Relaxed structures: P63/mmc WS2(0001) on Pnma GeS(100)

9 cells of WS2(0001) on 5 of GeS(100), with [5-4-10] along [02-1]; the film is strained by +2.3% and −0.7% in the plane and +0.1% along its normal. The learned potential PET-MAD placed the film on the substrate, for up to three pairs of terminations. DFT then relaxed up to 6 Å on each side of the interface, with the rest of the substrate held and the rest of the film rigid, and the same atoms of each slab alone.

The strained slab of P63/mmc WS2(0001) alone (72 S and 36 W atoms), relaxed in r2SCAN+rVV10:
108
Lattice="-7.2042 4.4093 0 -3.6021 -8.8186 0 0 0 35.84" pbc="T T F"
S -5.461 -7.616 7.059
S -7.463 -5.166 7.059
S -4.261 -4.676 7.059
S -9.464 -2.717 7.059
S -6.262 -2.226 7.059
S -3.06 -1.737 7.059
S -8.263 0.223 7.059
S -5.061 0.713 7.059
S -7.063 3.163 7.059
W -3.728 -8.26 8.614
W -5.729 -5.81 8.613
W -2.527 -5.32 8.613
W -7.73 -3.36 8.614
W -4.528 -2.87 8.614
W -1.327 -2.381 8.613
W -6.529 -0.421 8.613
W -3.328 0.069 8.613
W -5.329 2.519 8.613
S -5.462 -7.615 10.165
S -7.463 -5.166 10.165
S -4.261 -4.676 10.165
S -9.464 -2.716 10.165
S -6.262 -2.226 10.165
S -3.06 -1.736 10.165
S -8.263 0.223 10.165
S -5.061 0.713 10.165
S -7.063 3.163 10.165
S -3.996 -6.498 13.227
S -9.199 -4.538 13.227
S -5.997 -4.049 13.227
S -2.795 -3.559 13.227
S -7.998 -1.599 13.227
S -4.796 -1.109 13.227
S -1.594 -0.619 13.227
S -6.797 1.341 13.227
S -3.595 1.831 13.227
W -3.729 -8.302 14.783
W -5.73 -5.852 14.783
W -2.529 -5.362 14.783
W -7.731 -3.403 14.783
W -4.53 -2.913 14.783
W -1.328 -2.423 14.783
W -6.531 -0.463 14.783
W -3.329 0.027 14.783
W -5.33 2.476 14.783
S -3.995 -6.499 16.338
S -9.198 -4.539 16.338
S -5.996 -4.049 16.338
S -2.794 -3.559 16.338
S -7.997 -1.6 16.338
S -4.795 -1.11 16.338
S -1.593 -0.62 16.338
S -6.796 1.34 16.338
S -3.595 1.83 16.338
S -3.732 -8.296 19.447
S -5.733 -5.847 19.447
S -2.532 -5.357 19.447
S -7.735 -3.397 19.447
S -4.533 -2.907 19.447
S -1.331 -2.417 19.447
S -6.534 -0.458 19.447
S -3.332 0.032 19.447
S -5.333 2.482 19.447
W -3.999 -6.493 21.002
W -9.202 -4.533 21.002
W -6 -4.043 21.002
W -2.798 -3.554 21.002
W -8.001 -1.594 21.002
W -4.8 -1.104 21.002
W -1.598 -0.614 21.002
W -6.801 1.346 21.002
W -3.599 1.836 21.002
S -3.733 -8.296 22.557
S -5.734 -5.846 22.557
S -2.532 -5.356 22.557
S -7.735 -3.396 22.557
S -4.533 -2.906 22.557
S -1.331 -2.417 22.557
S -6.535 -0.457 22.557
S -3.333 0.033 22.557
S -5.334 2.483 22.557
S -4 -6.509 25.61
S -9.203 -4.55 25.61
S -6.002 -4.059 25.61
S -2.8 -3.57 25.61
S -8.003 -1.61 25.61
S -4.801 -1.12 25.61
S -1.599 -0.63 25.61
S -6.802 1.33 25.61
S -3.6 1.82 25.61
W -3.733 -8.312 27.166
W -5.735 -5.863 27.166
W -2.533 -5.373 27.166
W -7.736 -3.413 27.166
W -4.534 -2.923 27.166
W -1.332 -2.433 27.166
W -6.535 -0.474 27.166
W -3.333 0.016 27.166
W -5.334 2.466 27.166
S -4.001 -6.51 28.722
S -9.204 -4.55 28.722
S -6.002 -4.06 28.722
S -2.8 -3.57 28.722
S -8.003 -1.611 28.722
S -4.801 -1.121 28.722
S -1.6 -0.631 28.722
S -6.802 1.329 28.722
S -3.601 1.819 28.722
